Relaxed structures: NaTlGeF6

In NaTlGeF6, every Tl atom was replaced by K, In or Cs. Each began in the structure of NaTlGeF6, and the atoms and the lattice relaxed within its symmetry.

NaCsGeF6 (F-43m), held on the lattice of NaTlGeF6, relaxed in PBEsol (VASP):
{"group": "F-43m", "cell": {"a": 8.278}, "sites": [["Cs", "4b", 0, 0, 0.5], ["F", "24g", 0.0304, 0.25, 0.75], ["Ge", "4d", 0.25, 0.25, 0.75], ["Na", "4c", 0.25, 0.25, 0.25]]}
